Relaxed structures from a DFT study of these cases:
- In on Ni's site in NiSi (Pnma)
- In on Si's site in NiSi (Pnma)

They can include metastable forms and reference structures, such as a clean host or a free molecule. Learned potentials proposed many of the starting structures, and made any amorphous part.

A periodic cell (InNi95Si96), relaxed in r2SCAN:
192
Lattice="-10.2237 10.0283 0 10.2237 10.0283 0 0 -10.0283 -11.1466" pbc="T T T"
Si 0.89 -5.855 -10.675
Si -4.199 -2.507 -10.683
Si 0.9 -2.507 -10.684
Si -9.31 0.833 -10.682
Si -4.198 0.83 -10.684
Si 0.89 0.841 -10.675
Si 6.046 0.851 -10.672
Si -4.177 4.163 -10.672
Si 0.914 4.181 -10.682
Si 6.025 4.184 -10.684
Si 0.909 7.521 -10.686
Si 6.172 -2.507 -10.412
Ni -2.596 -4.178 -10.094
Ni -7.71 -0.835 -10.096
Ni -2.596 -0.836 -10.094
Ni 7.654 -0.789 -10.083
Ni -7.71 2.5 -10.092
Ni -2.59 2.494 -10.091
Ni 2.514 2.514 -10.092
Ni 7.633 2.52 -10.091
Ni -2.57 5.803 -10.083
Ni 2.514 5.849 -10.096
Ni 2.459 -4.182 -10.042
Ni 2.459 -0.832 -10.042
Ni -0.039 -7.524 -9.409
Ni -0.046 -4.178 -9.406
Ni -5.152 -0.836 -9.414
Ni -0.046 -0.836 -9.406
Ni 5.068 -0.806 -9.364
Ni -5.152 2.499 -9.414
Ni -0.039 2.51 -9.409
Ni 5.072 2.515 -9.414
Ni -5.155 5.82 -9.364
Ni -0.04 5.851 -9.415
Ni 5.071 5.85 -9.414
Ni -0.04 9.192 -9.415
Si -1.641 -5.847 -8.822
Si -1.643 -2.507 -8.827
Si 3.453 -2.507 -8.8
Si -6.757 0.834 -8.826
Si -1.641 0.833 -8.822
Si 3.46 0.853 -8.801
Si 8.588 0.856 -8.808
Si -6.764 4.161 -8.801
Si -1.636 4.158 -8.808
Si 3.467 4.181 -8.826
Si -1.64 7.521 -8.827
Si 3.468 7.521 -8.831
Si 1.624 -4.181 -7.861
Si -3.47 -0.836 -7.899
Si 1.624 -0.833 -7.861
Si -8.581 2.507 -7.898
Si -3.47 2.504 -7.898
Si 1.642 2.507 -7.898
Si 6.754 2.51 -7.898
Si -3.458 5.839 -7.875
Si 1.642 5.85 -7.898
Si 6.754 5.85 -7.899
Si -3.458 9.203 -7.875
Si 1.642 9.192 -7.898
Ni 0.038 -5.86 -7.305
Ni 0.036 -2.507 -7.306
Ni -5.071 0.841 -7.32
Ni 0.038 0.846 -7.305
Ni 5.151 0.842 -7.298
Ni -5.073 4.172 -7.298
Ni 0.043 4.178 -7.31
Ni 5.153 4.173 -7.32
Ni -5.071 7.521 -7.307
Ni 0.04 7.521 -7.308
Ni 5.147 7.521 -7.313
Ni 0.043 10.864 -7.31
Ni -2.509 -2.507 -6.634
Ni 2.597 -2.507 -6.611
Ni -2.512 0.836 -6.632
Ni 2.594 0.842 -6.616
Ni -7.63 4.173 -6.616
Ni -2.515 4.17 -6.62
Ni 2.593 4.168 -6.635
Ni 7.712 4.178 -6.632
Ni -2.514 7.521 -6.626
Ni 2.593 7.521 -6.628
Ni -2.515 10.872 -6.62
Ni 2.593 10.874 -6.635
Si 4.198 5.838 -6.058
Si 4.198 9.204 -6.058
Si -0.899 -4.182 -6.048
Si -0.899 -0.832 -6.048
Si 4.199 -0.834 -6.035
Si -6.025 2.506 -6.037
Si -0.917 2.509 -6.041
Si 4.199 2.508 -6.037
Si -6.025 5.848 -6.035
Si -0.915 5.849 -6.04
Si -0.915 9.194 -6.04
Si -0.917 12.533 -6.041
Si 0.916 -2.507 -5.108
Si 0.915 0.838 -5.106
Si -4.195 0.852 -5.131
Si -4.202 4.181 -5.108
Si 0.894 4.167 -5.126
Si 6.028 4.162 -5.131
Si -4.196 7.521 -5.109
Si 0.911 7.521 -5.12
Si 6.033 7.521 -5.138
Si -4.202 10.861 -5.108
Si 0.894 10.876 -5.126
Si 0.915 14.205 -5.106
Ni -2.581 -0.825 -4.552
Ni 2.496 5.774 -4.559
Ni 7.643 5.84 -4.552
Ni 2.496 9.269 -4.559
Ni 2.519 -0.834 -4.518
Ni -2.595 2.523 -4.525
Ni 2.517 2.508 -4.52
Ni -7.705 5.848 -4.518
Ni -2.596 5.851 -4.523
Ni -2.596 9.192 -4.523
Ni -2.595 12.519 -4.525
Ni 2.517 12.534 -4.52
Ni 5.086 5.832 -3.873
Ni 5.086 9.211 -3.873
Ni -0.031 -0.841 -3.843
Ni -5.15 2.506 -3.84
Ni -0.037 2.519 -3.844
Ni 5.074 2.508 -3.84
Ni -5.152 5.854 -3.84
Ni -0.041 5.855 -3.844
Ni -5.152 9.188 -3.84
Ni -0.041 9.188 -3.844
Ni -0.037 12.524 -3.844
Ni -0.031 15.883 -3.843
Si 3.272 7.521 -3.455
Si 3.472 0.835 -3.253
Si -1.595 0.874 -3.284
Si -6.752 4.179 -3.253
Si -1.641 4.189 -3.25
Si -1.645 7.521 -3.252
Si 8.58 7.521 -3.263
Si -1.641 10.853 -3.25
Si -1.595 14.168 -3.284
Si 3.474 4.167 -3.239
Si -6.756 7.521 -3.249
Si 3.474 10.876 -3.239
Si 6.903 5.689 -2.408
Si 6.903 9.353 -2.408
Si -3.474 2.524 -2.329
Si 1.636 2.494 -2.334
Si 1.642 5.835 -2.322
Si -3.472 5.851 -2.324
Si -8.579 9.191 -2.321
Si -3.472 9.191 -2.324
Si 1.642 9.207 -2.322
Si -3.474 12.519 -2.329
Si 1.636 12.548 -2.334
Si 1.645 15.88 -2.321
In 5.155 7.521 -1.777
Ni 0.049 0.835 -1.732
Ni -5.075 4.185 -1.734
Ni 0.036 4.186 -1.733
Ni 5.162 4.189 -1.732
Ni -5.074 7.521 -1.734
Ni 0.035 7.521 -1.732
Ni -5.075 10.858 -1.734
Ni 0.036 10.856 -1.733
Ni 5.162 10.854 -1.732
Ni 0.049 14.207 -1.732
Ni 0.037 17.55 -1.737
Ni -2.516 4.18 -1.053
Ni -7.629 7.521 -1.052
Ni -2.519 7.521 -1.055
Ni 2.593 7.521 -1.065
Ni 7.679 7.521 -1.073
Ni -7.627 10.866 -1.054
Ni -2.516 10.862 -1.053
Ni 2.596 14.204 -1.054
Ni 2.562 4.141 -1.047
Ni 2.562 10.901 -1.047
Ni 7.733 10.92 -1.039
Ni -2.491 14.151 -1.039
Si -0.897 2.517 -0.459
Si -6.028 5.853 -0.463
Si -0.92 5.854 -0.463
Si -6.028 9.19 -0.463
Si -0.92 9.189 -0.463
Si 9.309 9.193 -0.47
Si -6.022 12.53 -0.463
Si -0.897 12.525 -0.459
Si 4.202 12.541 -0.463
Si -0.914 15.877 -0.47
Si 4.115 5.658 -0.307
Si 4.115 9.384 -0.307

A periodic cell (InNi96Si95), relaxed in r2SCAN:
192
Lattice="-10.2237 10.0283 0 10.2237 10.0283 0 0 -10.0283 -11.1466" pbc="T T T"
Si 0.91 -5.855 -10.68
Si -4.197 -2.507 -10.679
Si 0.919 -2.507 -10.685
Si 6.027 -2.507 -10.699
Si -9.311 0.834 -10.673
Si -4.195 0.838 -10.683
Si 0.91 0.84 -10.68
Si 6.019 0.844 -10.677
Si -4.204 4.171 -10.677
Si 0.912 4.181 -10.673
Si 6.028 4.177 -10.683
Si 0.908 7.521 -10.693
Ni -2.594 -4.183 -10.108
Ni 2.522 -4.179 -10.1
Ni -7.714 -0.834 -10.099
Ni -2.594 -0.831 -10.108
Ni 2.522 -0.835 -10.1
Ni 7.624 -0.836 -10.097
Ni -7.713 2.506 -10.089
Ni -2.596 2.506 -10.09
Ni 2.511 2.509 -10.089
Ni 7.628 2.508 -10.09
Ni 2.51 5.848 -10.099
Ni -2.6 5.851 -10.097
Ni -0.043 -7.523 -9.41
Ni -0.032 -4.183 -9.422
Ni -5.156 -0.83 -9.424
Ni -0.032 -0.831 -9.422
Ni 5.075 -0.84 -9.42
Ni -5.152 2.501 -9.405
Ni -0.043 2.508 -9.41
Ni 5.072 2.513 -9.405
Ni 5.068 5.844 -9.424
Ni -5.149 5.854 -9.42
Ni -0.045 5.856 -9.416
Ni -0.045 9.186 -9.416
Si -1.612 -2.507 -8.872
Si -1.643 -5.845 -8.827
Si 3.475 -2.507 -8.832
Si -6.76 0.834 -8.825
Si -1.643 0.831 -8.827
Si 3.476 0.835 -8.829
Si 8.58 0.834 -8.827
Si -6.748 4.179 -8.829
Si -1.644 4.181 -8.827
Si 3.463 4.18 -8.825
Si -1.647 7.521 -8.824
Si 3.446 7.521 -8.845
Si 1.65 -4.182 -7.904
Si -3.477 -0.853 -7.905
Si 1.65 -0.833 -7.904
Si -8.584 2.51 -7.901
Si -3.468 2.503 -7.896
Si 1.64 2.504 -7.901
Si 6.756 2.511 -7.896
Si 1.636 5.848 -7.898
Si -3.471 5.85 -7.899
Si 6.746 5.868 -7.905
Si -3.471 9.192 -7.899
Si 1.636 9.195 -7.898
Ni 5.103 7.521 -7.373
Ni 0.047 -5.855 -7.318
Ni 0.07 -2.507 -7.318
Ni -5.074 0.839 -7.32
Ni 0.047 0.841 -7.318
Ni 5.153 0.835 -7.308
Ni -5.07 4.179 -7.308
Ni 0.034 4.18 -7.308
Ni 5.15 4.175 -7.32
Ni -5.072 7.521 -7.307
Ni 0.036 7.521 -7.305
Ni 0.034 10.862 -7.308
Ni -2.407 -2.507 -6.738
Ni 2.601 -2.507 -6.633
Ni -2.508 0.83 -6.638
Ni 2.601 0.835 -6.632
Ni -7.623 4.179 -6.632
Ni -2.519 4.176 -6.629
Ni 2.584 4.167 -6.63
Ni 7.715 4.184 -6.638
Ni -2.518 7.521 -6.627
Ni 2.586 7.521 -6.63
Ni -2.519 10.867 -6.629
Ni 2.584 10.875 -6.63
Si -0.887 -4.185 -6.051
Si -0.887 -0.83 -6.051
Si 4.158 5.82 -6.05
Si 4.158 9.223 -6.05
Si 4.201 -0.835 -6.038
Si -6.026 2.508 -6.041
Si -0.912 2.506 -6.041
Si 4.197 2.506 -6.041
Si -6.023 5.849 -6.038
Si -0.918 5.849 -6.038
Si -0.918 9.193 -6.038
Si -0.912 12.536 -6.041
Si 0.929 -2.507 -5.109
Si -4.197 0.829 -5.132
Si 0.915 0.837 -5.119
Si -4.197 4.169 -5.107
Si 0.91 4.176 -5.112
Si 6.027 4.185 -5.132
Si -4.197 7.521 -5.109
Si 0.912 7.521 -5.106
Si -4.197 10.874 -5.107
Si 0.91 10.867 -5.112
Si 0.915 14.205 -5.119
In 6.071 7.521 -4.995
Ni 2.522 -0.831 -4.52
Ni -2.498 -0.7 -4.489
Ni -2.592 2.5 -4.52
Ni 2.511 2.488 -4.525
Ni 7.726 5.714 -4.489
Ni -7.701 5.846 -4.52
Ni -2.596 5.845 -4.52
Ni 2.494 5.838 -4.511
Ni -2.596 9.197 -4.52
Ni 2.494 9.205 -4.511
Ni -2.592 12.542 -4.52
Ni 2.511 12.554 -4.525
Ni -0.015 -0.832 -3.843
Ni -5.15 2.491 -3.843
Ni -0.034 2.511 -3.84
Ni 5.074 2.523 -3.843
Ni 4.979 5.675 -3.76
Ni -5.149 5.846 -3.841
Ni -0.042 5.847 -3.839
Ni -5.149 9.196 -3.841
Ni -0.042 9.195 -3.839
Ni 4.979 9.367 -3.76
Ni -0.034 12.531 -3.84
Ni -0.015 15.875 -3.843
Si -1.641 4.175 -3.251
Si -6.747 7.521 -3.252
Si -1.642 7.521 -3.254
Si 3.474 7.521 -3.263
Si 8.585 7.521 -3.292
Si -1.641 10.868 -3.251
Si 3.476 0.836 -3.247
Si -1.612 0.88 -3.204
Si 3.415 4.13 -3.218
Si -6.747 4.178 -3.247
Si 3.415 10.913 -3.218
Si -1.612 14.163 -3.204
Si -3.468 2.507 -2.319
Si 1.636 2.496 -2.315
Si -3.471 5.849 -2.323
Si 6.74 5.817 -2.339
Si 1.636 5.85 -2.314
Si -8.578 9.186 -2.321
Si -3.471 9.194 -2.323
Si 1.636 9.192 -2.314
Si 6.74 9.225 -2.339
Si -3.468 12.535 -2.319
Si 1.636 12.547 -2.315
Si 1.646 15.884 -2.321
Ni 5.149 7.521 -1.752
Ni 0.055 0.836 -1.716
Ni 5.138 4.14 -1.706
Ni -5.072 4.173 -1.734
Ni 0.037 4.174 -1.731
Ni -5.069 7.521 -1.733
Ni 0.036 7.521 -1.733
Ni -5.072 10.869 -1.734
Ni 0.037 10.868 -1.731
Ni 5.138 10.902 -1.706
Ni 0.055 14.206 -1.716
Ni 0.029 17.55 -1.742
Ni -2.517 4.181 -1.056
Ni -7.625 7.521 -1.053
Ni -2.52 7.521 -1.057
Ni 2.599 7.521 -1.056
Ni 7.694 7.521 -1.084
Ni -2.517 10.862 -1.056
Ni 2.586 4.171 -1.041
Ni -7.63 10.856 -1.049
Ni 2.586 10.872 -1.041
Ni 7.71 10.869 -1.035
Ni -2.514 14.202 -1.035
Ni 2.594 14.215 -1.049
Si -0.915 2.509 -0.456
Si -6.024 5.849 -0.466
Si -0.911 5.849 -0.469
Si 4.2 5.845 -0.476
Si -6.024 9.194 -0.466
Si -0.911 9.193 -0.469
Si 4.2 9.197 -0.476
Si 9.302 9.185 -0.469
Si -0.915 12.533 -0.456
Si -0.921 15.885 -0.469
Si -6.033 12.52 -0.446
Si 4.191 12.551 -0.446
